Relaxed point defects in CdMg4S5 (P63/mmc)

Each is one defect in a periodic cell, named by the atoms that it adds and removes. Nearby atoms may have rearranged, and its site needn't be the most stable one. Unless it was free, the lattice is the bulk crystal's, which may come from another functional.

S in place of one Mg atom (Cd18Mg71S91, charge +2), loosely relaxed in r2SCAN+rVV10:
180
Lattice="11.0159 0 0 5.5079 9.54 0 0 0 31.027" pbc="T T T"
S 3.638 2.115 1.668
S 7.328 2.111 1.687
S 5.476 5.315 1.667
S 9.171 5.291 1.661
S 12.843 5.291 1.675
S 7.278 8.505 1.678
S 11.009 8.464 1.655
S 10.957 1.976 1.857
S 14.755 8.583 1.861
S 10.777 0.128 3.145
Mg 1.852 3.187 3.212
Mg 5.477 3.189 3.167
Mg 9.111 3.279 3.177
Mg 3.664 6.32 3.217
Mg 7.303 6.387 3.174
Mg 10.988 6.359 3.181
Mg 9.126 9.535 3.173
Mg 12.724 9.526 3.18
S 9.256 1.003 4.55
S 1.798 1.077 4.697
S 5.49 1.062 4.696
S 3.659 4.228 4.708
S 7.33 4.24 4.696
S 10.992 4.25 4.695
S 5.468 7.424 4.705
S 9.148 7.424 4.685
S 12.818 7.414 4.696
Mg 5.494 3.177 6.251
Mg 12.824 3.204 6.276
Mg 9.203 3.306 6.303
Mg 14.648 6.349 6.273
Mg 7.344 6.363 6.271
Mg 10.989 6.362 6.259
Mg 12.739 9.433 6.302
Mg 5.535 9.506 6.291
Mg 9.167 9.512 6.27
S 3.65 2.112 7.728
S 7.372 2.087 7.652
S 10.989 2.119 7.73
S 5.49 5.3 7.733
S 14.66 8.481 7.727
S 9.165 5.326 7.774
S 12.823 5.306 7.754
S 7.328 8.475 7.758
S 10.977 8.459 7.777
Mg 3.65 0.013 9.324
Mg 7.34 0.006 9.322
Mg 10.995 0.006 9.322
Mg 5.49 3.187 9.303
Mg 9.168 3.175 9.32
Mg 12.838 3.186 9.315
Mg 7.317 6.364 9.323
Mg 11.005 6.359 9.335
Mg 14.673 6.362 9.317
S 1.816 1.066 10.795
S 5.501 1.07 10.781
S 9.168 1.066 10.793
S 3.66 4.244 10.793
S 7.331 4.236 10.782
S 10.999 4.239 10.8
S 5.492 7.427 10.795
S 9.16 7.427 10.805
S 12.841 7.428 10.799
Mg 7.329 0.002 12.364
Mg 10.999 0 12.368
Mg 5.494 3.181 12.356
Mg 9.164 3.181 12.366
Mg 12.834 3.181 12.362
Mg 7.329 6.364 12.365
Mg 10.996 6.363 12.366
Mg 14.672 6.363 12.361
Mg 9.161 9.539 12.365
S 3.659 2.119 13.819
S 7.329 2.12 13.821
S 11 2.118 13.827
S 5.495 5.299 13.819
S 9.162 5.297 13.825
S 12.838 5.3 13.823
S 7.325 8.481 13.829
S 11.003 8.483 13.823
S 14.673 8.48 13.827
Cd 3.671 0.006 15.521
Cd 7.345 0.007 15.521
Cd 11.014 0.005 15.523
Cd 5.508 3.184 15.516
Cd 9.179 3.183 15.521
Cd 12.851 3.184 15.519
Cd 7.342 6.365 15.521
Cd 11.016 6.365 15.522
Cd 14.688 6.365 15.519
S 1.849 1.069 17.192
S 5.519 1.068 17.19
S 9.193 1.068 17.192
S 3.685 4.249 17.189
S 7.356 4.25 17.19
S 11.026 4.248 17.192
S 5.519 7.428 17.192
S 9.193 7.428 17.191
S 12.864 7.43 17.191
Mg 0.014 0.005 18.68
Mg 3.686 0.004 18.68
Mg 7.357 0.007 18.679
Mg 1.85 3.186 18.678
Mg 5.522 3.185 18.678
Mg 9.192 3.185 18.679
Mg 3.685 6.365 18.678
Mg 7.358 6.366 18.679
Mg 11.029 6.366 18.68
S 3.685 2.119 20.219
S 7.357 2.12 20.22
S 11.028 2.121 20.219
S 5.521 5.299 20.219
S 9.193 5.3 20.221
S 12.864 5.3 20.22
S 7.357 8.479 20.22
S 11.029 8.48 20.222
S 14.7 8.48 20.218
Mg 7.361 -0.001 21.724
Mg 1.852 3.179 21.722
Mg 5.525 3.179 21.722
Mg 9.196 3.179 21.724
Mg 3.688 6.36 21.721
Mg 7.361 6.359 21.723
Mg 11.032 6.359 21.727
Mg 5.524 9.539 21.721
Mg 9.196 9.538 21.724
S 1.853 1.058 23.272
S 5.531 1.057 23.275
S 9.202 1.06 23.272
S 3.691 4.243 23.274
S 7.368 4.24 23.277
S 11.037 4.24 23.278
S 5.529 7.422 23.27
S 9.203 7.418 23.281
S 12.873 7.42 23.279
Mg 1.858 3.175 24.759
Mg 5.527 3.177 24.758
Mg 9.202 3.174 24.767
Mg 3.696 6.359 24.76
Mg 7.363 6.358 24.763
Mg 11.038 6.356 24.773
Mg 5.528 9.537 24.759
Mg 9.201 9.539 24.763
Mg 12.875 9.538 24.767
S 3.685 2.109 26.314
S 7.368 2.11 26.333
S 11.03 2.111 26.337
S 5.527 5.298 26.315
S 9.205 5.289 26.343
S 12.862 5.298 26.35
S 7.36 8.475 26.327
S 11.042 8.468 26.344
S 14.704 8.477 26.336
Mg 1.854 3.168 27.801
Mg 5.532 3.172 27.794
Mg 9.197 3.173 27.817
Mg 3.695 6.362 27.802
Mg 7.366 6.36 27.809
Mg 11.032 6.353 27.828
Mg 5.526 9.533 27.801
Mg 9.199 9.532 27.81
Mg 12.871 9.536 27.817
S 1.854 1.069 29.347
S 5.511 1.073 29.326
S 3.708 4.231 29.296
S 7.342 4.25 29.324
S 9.194 1.06 29.403
S 11.04 4.198 29.424
S 5.518 7.41 29.35
S 9.199 7.419 29.355
S 12.901 7.427 29.417
Cd 5.553 9.516 30.924
Cd 7.278 0.044 30.975
Cd 1.941 3.204 30.962
Cd 5.517 3.178 30.995
Cd 9.097 3.208 30.976
Cd 3.701 6.273 30.966
Cd 11.019 6.35 30.994
Cd 7.35 6.361 30.994
Cd 9.183 9.535 30.993

S in place of one Mg atom (Cd18Mg71S91, charge -2), loosely relaxed in r2SCAN+rVV10:
180
Lattice="11.0159 0 0 5.5079 9.54 0 0 0 31.027" pbc="T T T"
Cd 5.551 3.205 0.035
Cd 12.837 3.236 0.021
Cd 11.065 6.39 0.024
Cd 9.22 9.499 0.023
Cd 0.303 0.172 0.095
S 14.725 8.503 0.651
S 11.023 2.221 1.615
S 7.434 8.431 1.617
S 3.689 2.126 1.655
S 7.349 2.113 1.721
S 5.508 5.305 1.719
S 9.188 5.299 1.695
S 12.893 5.348 1.743
S 11.082 8.49 1.743
S 14.963 8.641 2.641
Mg 3.603 -0.001 3.199
Mg 1.805 3.118 3.198
Mg 9.21 3.116 3.226
Mg 5.507 3.18 3.215
Mg 7.307 6.412 3.226
Mg 11.007 6.354 3.222
Mg 7.31 0.047 3.321
Mg 3.698 6.307 3.321
S 7.34 4.235 4.748
S 11.014 4.231 4.744
S 9.17 7.42 4.746
S 1.883 1.086 4.76
S 5.478 1.064 4.759
S 3.658 4.208 4.763
S 9.056 1.172 4.931
S 5.545 7.259 4.929
S 12.791 7.384 4.861
Mg 16.504 9.53 5.921
Mg 3.628 0.02 6.246
Mg 1.829 3.128 6.248
Mg 7.327 0.007 6.31
Mg 5.51 3.179 6.271
Mg 9.148 3.194 6.29
Mg 3.674 6.341 6.308
Mg 7.338 6.321 6.289
Mg 10.998 6.347 6.267
S 3.664 2.113 7.837
S 11.007 2.119 7.815
S 9.167 5.292 7.825
S 12.838 5.27 7.832
S 7.346 8.469 7.81
S 10.982 8.477 7.833
S 14.654 8.46 7.84
S 7.298 2.124 7.877
S 5.49 5.251 7.879
Mg 16.51 9.525 9.201
Mg 5.483 3.161 9.328
Mg 9.175 3.156 9.31
Mg 12.827 3.16 9.294
Mg 7.321 6.366 9.309
Mg 11.014 6.355 9.309
Mg 14.667 6.356 9.314
Mg 9.151 9.525 9.295
Mg 12.838 9.522 9.315
S 5.494 1.046 10.879
S 9.173 1.05 10.855
S 1.822 1.052 10.852
S 3.657 4.234 10.877
S 7.338 4.238 10.878
S 11.002 4.235 10.862
S 5.495 7.414 10.858
S 9.171 7.408 10.863
S 12.837 7.411 10.873
Mg 12.842 3.167 12.348
Mg 9.164 9.535 12.349
Mg 16.513 9.531 12.32
Mg 5.496 3.171 12.361
Mg 9.165 3.17 12.352
Mg 11.002 6.349 12.358
Mg 14.68 6.349 12.357
Mg 7.329 6.351 12.353
Mg 12.841 9.537 12.357
S 3.659 2.111 13.87
S 7.332 2.111 13.868
S 11.005 2.109 13.855
S 5.496 5.291 13.868
S 9.169 5.292 13.869
S 12.84 5.29 13.866
S 7.333 8.473 13.855
S 11.002 8.471 13.866
S 14.677 8.472 13.857
Cd 0 -0.001 15.509
Cd 3.669 -0.001 15.518
Cd 5.507 3.18 15.524
Cd 9.182 3.179 15.519
Cd 12.849 3.181 15.517
Cd 7.343 6.365 15.519
Cd 11.017 6.36 15.521
Cd 14.685 6.362 15.519
Cd 12.851 9.538 15.52
S 1.846 1.072 17.2
S 5.519 1.07 17.205
S 9.195 1.07 17.201
S 3.683 4.253 17.204
S 7.357 4.255 17.203
S 11.028 4.251 17.204
S 5.519 7.432 17.201
S 9.192 7.431 17.202
S 12.864 7.432 17.205
Mg 0.014 0.012 18.683
Mg 3.683 0.012 18.683
Mg 7.357 0.014 18.683
Mg 1.85 3.192 18.683
Mg 5.521 3.193 18.683
Mg 9.192 3.192 18.683
Mg 3.685 6.372 18.684
Mg 7.357 6.374 18.683
Mg 11.028 6.373 18.684
S 3.685 2.131 20.199
S 7.356 2.131 20.201
S 11.027 2.131 20.203
S 5.521 5.313 20.202
S 9.192 5.312 20.2
S 12.864 5.312 20.202
S 7.356 8.492 20.204
S 11.028 8.493 20.202
S 14.701 8.493 20.204
Mg 0.017 0.015 21.738
Mg 3.688 0.014 21.734
Mg 7.361 0.017 21.735
Mg 1.852 3.197 21.733
Mg 5.527 3.197 21.733
Mg 9.195 3.197 21.736
Mg 3.689 6.376 21.734
Mg 7.362 6.375 21.735
Mg 11.032 6.375 21.733
S 1.86 1.082 23.226
S 5.525 1.08 23.226
S 9.202 1.08 23.231
S 3.694 4.256 23.224
S 7.368 4.263 23.228
S 11.032 4.263 23.229
S 5.529 7.437 23.231
S 9.203 7.432 23.228
S 12.873 7.439 23.225
Mg 0.027 0.02 24.794
Mg 3.691 0.02 24.78
Mg 7.362 0.019 24.78
Mg 1.861 3.196 24.78
Mg 5.522 3.194 24.777
Mg 9.2 3.195 24.783
Mg 3.692 6.374 24.781
Mg 7.363 6.381 24.782
Mg 11.043 6.382 24.782
S 7.347 2.149 26.249
S 11.051 2.146 26.248
S 5.533 5.299 26.247
S 12.881 5.307 26.248
S 11.031 8.512 26.249
S 14.711 8.497 26.24
S 3.695 2.137 26.278
S 9.199 5.317 26.277
S 7.378 8.504 26.251
Mg 7.401 0.022 27.833
Mg 5.566 3.222 27.825
Mg 9.214 3.212 27.833
Mg 12.849 3.207 27.826
Mg 3.714 6.407 27.835
Mg 7.383 6.381 27.834
Mg 11.057 6.39 27.83
Mg 9.195 9.533 27.827
Mg 0.011 0.014 27.881
S 9.201 1.162 29.18
S 5.603 7.397 29.179
S 12.839 7.418 29.2
S 1.886 1.095 29.281
S 5.5 1.104 29.279
S 3.699 4.219 29.279
S 7.369 4.26 29.348
S 11.062 4.29 29.294
S 9.242 7.443 29.293
Cd 7.167 0.146 30.951
Cd 9.225 3.17 31.02
Cd 3.713 6.135 30.954
Cd 7.361 6.402 31.02

S in place of one Mg atom (Cd18Mg71S91, charge -4), relaxed in r2SCAN+rVV10:
180
Lattice="11.0159 0 0 5.5079 9.54 0 0 0 31.027" pbc="T T T"
Cd 3.576 0 0.005
Cd 11.111 6.315 0.008
Cd 7.297 6.423 0.001
Cd 10.832 0.102 0.727
S 7.177 2.194 1.348
S 11.234 2.483 1.272
S 14.489 8.081 1.275
S 3.696 2.098 1.686
S 5.529 5.252 1.681
S 9.17 5.337 1.671
S 7.361 8.444 1.701
S 10.962 8.451 1.678
S 12.861 5.284 1.773
S 9.343 0.954 2.937
Mg 5.551 3.13 3.149
Mg 1.869 3.152 3.144
Mg 3.707 6.31 3.148
Mg 9.245 3.305 3.155
Mg 7.332 6.326 3.183
Mg 11.031 6.337 3.192
Mg 12.764 9.404 3.155
Mg 9.179 9.535 3.184
Mg 10.953 0.009 4.335
S 5.604 1.019 4.738
S 2.008 1.135 4.724
S 7.414 4.147 4.739
S 11.036 4.215 4.74
S 5.523 7.191 4.734
S 9.203 7.39 4.735
S 12.871 7.391 4.739
S 3.711 4.198 4.753
S 9.433 0.885 5.919
Mg 5.558 3.125 6.277
Mg 1.846 3.152 6.304
Mg 3.682 6.327 6.304
Mg 7.358 6.338 6.267
Mg 11.024 6.334 6.276
Mg 9.174 9.504 6.267
Mg 9.269 3.212 6.378
Mg 12.843 9.41 6.385
Mg 10.803 0.093 7.727
S 3.701 2.09 7.832
S 5.523 5.24 7.838
S 9.163 5.309 7.849
S 12.857 5.266 7.825
S 7.396 8.418 7.785
S 10.968 8.447 7.848
S 7.284 2.119 7.965
S 11.133 2.417 8.053
S 14.471 8.18 8.058
Mg 5.515 3.142 9.347
Mg 11.025 6.324 9.345
Mg 7.293 6.4 9.332
Mg 9.09 9.522 9.33
Mg 1.915 3.183 9.408
Mg 9.17 3.154 9.396
Mg 3.687 6.242 9.409
Mg 12.846 9.514 9.399
S 5.488 1.026 10.929
S 1.913 1.091 10.947
S 9.101 1.083 10.95
S 3.686 4.208 10.936
S 7.336 4.235 10.927
S 5.501 7.297 10.949
S 9.165 7.408 10.898
S 11.009 4.267 10.981
S 12.801 7.379 10.981
Mg 5.507 9.516 12.042
Mg 3.65 0 12.377
Mg 1.825 3.139 12.409
Mg 5.526 3.142 12.399
Mg 9.155 3.148 12.394
Mg 7.313 6.338 12.377
Mg 3.678 6.352 12.409
Mg 10.985 6.353 12.399
Mg 12.848 9.538 12.397
S 3.678 2.114 13.942
S 7.323 2.107 13.949
S 11.002 2.102 13.9
S 5.495 5.261 13.94
S 9.159 5.287 13.925
S 12.846 5.275 13.936
S 7.327 8.462 13.887
S 10.993 8.47 13.928
S 14.674 8.462 13.905
Cd 9.193 3.172 15.542
Cd 12.838 3.167 15.544
Cd 7.341 6.369 15.533
Cd 11.013 6.354 15.546
Cd 14.682 6.36 15.545
Cd 5.504 9.528 15.458
Cd 9.157 9.523 15.533
Cd 12.856 9.519 15.544
Cd 5.503 3.172 15.569
S 1.847 1.067 17.233
S 9.2 1.067 17.232
S 5.523 7.437 17.234
S 9.195 7.43 17.249
S 5.523 1.062 17.255
S 3.684 4.253 17.262
S 7.364 4.253 17.25
S 11.03 4.253 17.251
S 12.863 7.429 17.253
Mg 0.017 0.015 18.68
Mg 3.686 0.016 18.696
Mg 7.366 0.017 18.698
Mg 1.857 3.189 18.697
Mg 5.528 3.192 18.7
Mg 9.194 3.189 18.696
Mg 3.692 6.374 18.698
Mg 7.36 6.373 18.696
Mg 11.031 6.375 18.705
S 3.69 2.131 20.226
S 7.363 2.132 20.227
S 11.033 2.133 20.222
S 5.527 5.318 20.224
S 9.199 5.31 20.226
S 12.866 5.312 20.227
S 7.355 8.495 20.223
S 11.034 8.496 20.225
S 14.71 8.495 20.224
Mg 3.694 0.016 21.744
Mg 7.369 0.018 21.745
Mg 1.856 3.195 21.739
Mg 5.533 3.198 21.74
Mg 9.202 3.195 21.746
Mg 3.694 6.381 21.74
Mg 7.367 6.378 21.745
Mg 11.035 6.382 21.743
Mg 0.02 0.022 21.752
S 1.862 1.078 23.237
S 5.536 1.081 23.226
S 9.206 1.079 23.241
S 3.697 4.261 23.214
S 7.372 4.259 23.23
S 11.042 4.263 23.229
S 5.535 7.443 23.236
S 9.202 7.441 23.226
S 12.878 7.44 23.229
Mg 0.029 0.015 24.828
Mg 3.693 0.016 24.792
Mg 7.364 0.007 24.787
Mg 1.866 3.202 24.775
Mg 5.526 3.202 24.769
Mg 9.214 3.207 24.788
Mg 3.697 6.373 24.777
Mg 7.368 6.383 24.794
Mg 11.038 6.38 24.785
S 3.707 2.145 26.23
S 7.377 2.135 26.228
S 11.038 2.133 26.249
S 5.531 5.304 26.235
S 9.196 5.324 26.234
S 12.887 5.311 26.224
S 11.029 8.499 26.227
S 14.713 8.502 26.247
S 7.372 8.496 26.256
Mg 3.693 0.005 27.845
Mg 7.393 0.03 27.847
Mg 5.609 3.154 27.795
Mg 12.836 3.161 27.787
Mg 3.718 6.442 27.791
Mg 11.016 6.399 27.817
Mg 9.212 3.184 27.852
Mg 7.375 6.398 27.85
Mg 0.04 0.021 28
S 5.514 1.044 29.217
S 1.914 1.074 29.226
S 3.724 4.235 29.178
S 7.379 4.292 29.231
S 11.041 4.319 29.178
S 5.561 7.409 29.233
S 12.829 7.416 29.174
S 9.205 1.08 29.267
S 9.216 7.429 29.326
Cd 2.005 3.247 30.849
Cd 3.727 6.182 30.842
Cd 5.448 3.189 30.923
Cd 9.153 3.198 30.975
Cd 12.835 9.538 30.974

S in place of one Mg atom (Cd18Mg71S91, charge +1, atomic moments summing to 0.7 μB), loosely relaxed in r2SCAN+rVV10:
180
Lattice="11.0159 0 0 5.5079 9.54 0 0 0 31.027" pbc="T T T"
S 10.995 2.276 1.54
S 7.28 8.489 1.635
S 10.989 8.488 1.641
S 3.655 2.121 1.673
S 7.337 2.104 1.689
S 5.485 5.306 1.689
S 9.155 5.36 1.667
S 12.876 5.37 1.673
S 14.679 8.539 1.935
Mg 9.168 3.288 3.097
Mg 3.552 0.004 3.171
S 10.5 0.024 3.195
Mg 1.819 3.147 3.163
Mg 5.487 3.16 3.172
Mg 7.304 6.4 3.181
Mg 10.99 6.38 3.169
Mg 12.639 9.53 3.18
Mg 3.68 6.265 3.254
S 9.183 0.992 4.544
S 5.481 1.04 4.727
S 1.814 1.069 4.741
S 3.659 4.186 4.719
S 7.366 4.191 4.698
S 11.002 4.232 4.681
S 9.155 7.419 4.701
S 12.826 7.404 4.716
S 5.496 7.252 4.827
Mg 1.835 3.136 6.246
Mg 11.001 6.346 6.244
Mg 5.587 9.437 6.231
Mg 5.51 3.149 6.252
Mg 9.222 3.29 6.281
Mg 3.652 6.284 6.29
Mg 7.358 6.306 6.276
Mg 12.745 9.411 6.301
Mg 9.142 9.525 6.254
S 7.387 2.062 7.671
S 10.993 2.084 7.721
S 14.678 8.451 7.73
S 3.673 2.091 7.772
S 5.51 5.241 7.785
S 9.179 5.294 7.779
S 12.83 5.267 7.759
S 7.344 8.44 7.782
S 10.981 8.44 7.787
Mg 9.183 3.141 9.305
Mg 1.83 3.153 9.298
Mg 5.499 3.152 9.306
Mg 3.666 6.332 9.314
Mg 7.328 6.335 9.324
Mg 11.016 6.338 9.321
Mg 5.496 9.516 9.293
Mg 9.165 9.526 9.316
Mg 12.86 9.515 9.31
S 1.822 1.044 10.804
S 5.513 1.043 10.798
S 9.178 1.041 10.801
S 3.663 4.22 10.814
S 7.343 4.207 10.798
S 11.012 4.215 10.803
S 5.5 7.4 10.808
S 9.171 7.403 10.818
S 12.848 7.4 10.808
Mg 1.827 3.163 12.354
Mg 5.499 3.162 12.356
Mg 9.17 3.164 12.357
Mg 3.663 6.339 12.36
Mg 7.337 6.341 12.363
Mg 11.002 6.341 12.361
Mg 5.5 9.52 12.355
Mg 9.167 9.522 12.359
Mg 12.843 9.523 12.358
S 3.664 2.102 13.828
S 7.335 2.103 13.83
S 11.005 2.104 13.828
S 5.501 5.283 13.831
S 9.17 5.282 13.833
S 12.84 5.284 13.832
S 7.332 8.463 13.833
S 11.006 8.466 13.829
S 14.678 8.464 13.83
Cd 1.838 3.175 15.517
Cd 5.51 3.175 15.519
Cd 9.182 3.176 15.52
Cd 3.674 6.358 15.52
Cd 7.347 6.357 15.522
Cd 11.018 6.357 15.522
Cd 5.509 9.537 15.519
Cd 9.181 9.538 15.52
Cd 12.855 9.537 15.52
S 1.848 1.068 17.194
S 5.521 1.065 17.194
S 9.194 1.068 17.194
S 3.685 4.247 17.191
S 7.356 4.246 17.193
S 11.03 4.245 17.193
S 5.521 7.426 17.193
S 9.194 7.428 17.193
S 12.864 7.427 17.194
Mg 0.014 0.006 18.682
Mg 3.685 0.007 18.683
Mg 7.359 0.007 18.682
Mg 1.85 3.188 18.682
Mg 5.522 3.188 18.682
Mg 9.193 3.189 18.682
Mg 3.686 6.367 18.682
Mg 7.359 6.366 18.683
Mg 11.029 6.366 18.682
S 3.685 2.125 20.216
S 7.357 2.125 20.215
S 11.026 2.126 20.215
S 5.52 5.307 20.215
S 9.191 5.306 20.218
S 12.864 5.307 20.215
S 7.354 8.483 20.216
S 11.028 8.485 20.216
S 14.7 8.485 20.217
Mg 0.014 0.008 21.73
Mg 3.686 0.007 21.729
Mg 7.36 0.009 21.731
Mg 1.85 3.189 21.726
Mg 5.524 3.188 21.729
Mg 9.193 3.188 21.73
Mg 3.686 6.368 21.731
Mg 7.359 6.367 21.733
Mg 11.031 6.369 21.731
S 1.852 1.074 23.264
S 5.527 1.072 23.266
S 9.199 1.074 23.268
S 3.692 4.253 23.266
S 7.359 4.252 23.27
S 11.035 4.252 23.266
S 5.525 7.432 23.268
S 9.199 7.435 23.271
S 12.871 7.435 23.268
Mg 0.017 0.013 24.775
Mg 3.687 0.016 24.772
Mg 7.361 0.014 24.775
Mg 1.854 3.194 24.768
Mg 5.523 3.192 24.774
Mg 9.198 3.198 24.774
Mg 3.69 6.374 24.777
Mg 7.359 6.374 24.78
Mg 11.033 6.372 24.775
S 3.683 2.135 26.301
S 7.366 2.137 26.323
S 11.023 2.133 26.314
S 5.526 5.319 26.33
S 9.187 5.319 26.312
S 12.871 5.329 26.321
S 7.352 8.495 26.319
S 11.039 8.493 26.323
S 14.7 8.5 26.326
Mg 3.682 0.02 27.818
Mg 7.363 0.024 27.829
Mg 11.026 0.024 27.832
Mg 5.532 3.192 27.814
Mg 9.196 3.211 27.821
Mg 12.863 3.203 27.805
Mg 3.694 6.392 27.825
Mg 7.361 6.392 27.835
Mg 11.03 6.39 27.822
S 1.857 1.098 29.301
S 5.5 1.099 29.317
S 3.7 4.247 29.306
S 7.341 4.279 29.348
S 11.042 4.292 29.299
S 9.201 7.452 29.322
S 9.19 1.083 29.372
S 5.503 7.462 29.383
S 12.902 7.464 29.413
Cd 3.631 0.015 30.999
Cd 0.061 0.097 31.011
Cd 7.27 0.09 30.968
Cd 5.519 3.188 31.018
Cd 12.884 3.242 30.971
Cd 9.167 3.267 30.958
Cd 3.714 6.276 30.974
Cd 7.352 6.419 31.008
Cd 11.014 6.371 30.991

S in place of one Mg atom (Cd18Mg71S91, charge -1, atomic moments summing to 0.7 μB), relaxed in r2SCAN+rVV10:
180
Lattice="11.0159 0 0 5.5079 9.54 0 0 0 31.027" pbc="T T T"
Cd 5.548 3.203 0.031
Cd 12.855 3.252 0.008
Cd 11.043 6.377 0.017
Cd 9.246 9.506 0.011
Cd 0.37 0.21 0.075
S 14.825 8.558 0.827
S 11.032 2.237 1.61
S 7.455 8.429 1.612
S 3.683 2.123 1.656
S 7.357 2.085 1.724
S 5.487 5.322 1.723
S 9.185 5.299 1.694
S 12.903 5.369 1.728
S 11.106 8.484 1.729
S 15.163 8.742 2.784
Mg 3.597 0 3.199
Mg 1.801 3.109 3.198
Mg 9.208 3.14 3.201
Mg 5.499 3.171 3.204
Mg 10.998 6.346 3.211
Mg 7.327 6.398 3.202
Mg 7.259 0.022 3.325
Mg 3.648 6.268 3.324
S 7.336 4.233 4.73
S 11.005 4.229 4.735
S 9.167 7.413 4.736
S 1.864 1.074 4.752
S 5.463 1.06 4.755
S 3.651 4.197 4.756
S 12.79 7.383 4.821
S 9.054 1.12 4.873
S 5.5 7.279 4.874
Mg 16.519 9.537 6.015
Mg 3.614 0.02 6.247
Mg 1.825 3.117 6.248
Mg 5.5 3.174 6.269
Mg 9.153 3.198 6.278
Mg 7.349 6.324 6.278
Mg 10.991 6.343 6.267
Mg 14.661 6.327 6.313
Mg 12.812 9.531 6.314
S 3.661 2.112 7.828
S 7.307 2.119 7.834
S 10.993 2.105 7.786
S 5.49 5.264 7.835
S 9.161 5.286 7.803
S 12.829 5.266 7.812
S 7.323 8.463 7.785
S 10.977 8.472 7.813
S 14.653 8.457 7.814
Mg 16.5 9.523 9.229
Mg 5.486 3.165 9.323
Mg 9.169 3.155 9.309
Mg 12.825 3.159 9.297
Mg 7.319 6.361 9.309
Mg 11.006 6.352 9.31
Mg 14.664 6.352 9.318
Mg 9.15 9.525 9.297
Mg 12.835 9.522 9.317
S 1.819 1.05 10.832
S 9.169 1.049 10.84
S 10.999 4.23 10.844
S 5.493 7.414 10.84
S 9.165 7.409 10.844
S 5.492 1.048 10.857
S 3.656 4.231 10.856
S 7.335 4.234 10.853
S 12.833 7.41 10.854
Mg 12.839 3.167 12.35
Mg 16.512 9.531 12.329
Mg 5.496 3.171 12.36
Mg 9.163 3.168 12.354
Mg 7.327 6.35 12.354
Mg 10.999 6.348 12.358
Mg 14.677 6.347 12.358
Mg 9.163 9.534 12.35
Mg 12.837 9.536 12.358
S 11.003 2.111 13.845
S 7.331 8.472 13.846
S 14.677 8.472 13.848
S 3.659 2.111 13.856
S 7.332 2.111 13.858
S 5.495 5.292 13.857
S 9.167 5.291 13.854
S 12.838 5.289 13.855
S 11.001 8.471 13.855
Cd 0.001 0.002 15.511
Cd 3.67 0.001 15.516
Cd 7.344 -0.001 15.519
Cd 5.508 3.181 15.522
Cd 9.182 3.181 15.518
Cd 12.85 3.181 15.517
Cd 7.344 6.365 15.518
Cd 11.017 6.361 15.52
Cd 14.685 6.363 15.519
S 1.849 1.073 17.198
S 5.52 1.072 17.199
S 9.194 1.072 17.198
S 3.685 4.252 17.199
S 7.359 4.255 17.199
S 11.028 4.253 17.199
S 5.521 7.434 17.198
S 9.194 7.433 17.199
S 12.866 7.434 17.201
Mg 0.016 0.015 18.682
Mg 3.685 0.014 18.682
Mg 7.358 0.015 18.682
Mg 1.85 3.194 18.682
Mg 5.524 3.194 18.681
Mg 9.193 3.194 18.682
Mg 3.686 6.373 18.682
Mg 7.359 6.374 18.682
Mg 11.031 6.374 18.683
S 3.686 2.134 20.204
S 7.358 2.133 20.206
S 11.028 2.134 20.208
S 5.521 5.314 20.205
S 9.196 5.314 20.207
S 12.865 5.312 20.207
S 7.357 8.491 20.209
S 11.029 8.492 20.206
S 14.703 8.493 20.207
Mg 0.017 0.017 21.737
Mg 3.69 0.015 21.731
Mg 7.362 0.017 21.731
Mg 1.852 3.197 21.732
Mg 5.528 3.197 21.731
Mg 9.196 3.198 21.735
Mg 3.69 6.377 21.731
Mg 7.362 6.374 21.735
Mg 11.035 6.377 21.733
S 1.859 1.08 23.242
S 5.527 1.08 23.237
S 9.2 1.081 23.243
S 3.693 4.257 23.237
S 7.368 4.26 23.243
S 11.034 4.263 23.244
S 5.53 7.438 23.243
S 9.203 7.435 23.242
S 12.873 7.44 23.24
Mg 0.022 0.02 24.789
Mg 3.692 0.019 24.777
Mg 7.363 0.02 24.775
Mg 1.858 3.197 24.777
Mg 5.52 3.194 24.775
Mg 9.201 3.199 24.785
Mg 3.694 6.375 24.776
Mg 7.366 6.379 24.784
Mg 11.036 6.379 24.784
S 3.689 2.134 26.286
S 7.351 2.15 26.271
S 11.042 2.14 26.272
S 5.533 5.302 26.271
S 9.192 5.312 26.302
S 12.879 5.316 26.271
S 7.367 8.502 26.273
S 11.039 8.505 26.271
S 14.708 8.497 26.265
Mg 7.392 0.024 27.82
Mg 5.554 3.214 27.82
Mg 9.207 3.194 27.839
Mg 12.848 3.213 27.817
Mg 3.712 6.399 27.823
Mg 7.365 6.386 27.839
Mg 11.059 6.392 27.838
Mg 9.201 9.529 27.818
Mg 0.01 0.014 27.877
S 9.192 1.125 29.24
S 5.567 7.409 29.239
S 1.901 1.103 29.267
S 5.501 1.102 29.289
S 3.698 4.221 29.288
S 11.057 4.29 29.301
S 9.238 7.44 29.302
S 12.861 7.432 29.27
S 7.367 4.258 29.361
Cd 7.208 0.119 30.932
Cd 3.707 6.182 30.936
Cd 9.225 3.178 31.015
Cd 7.364 6.398 31.015
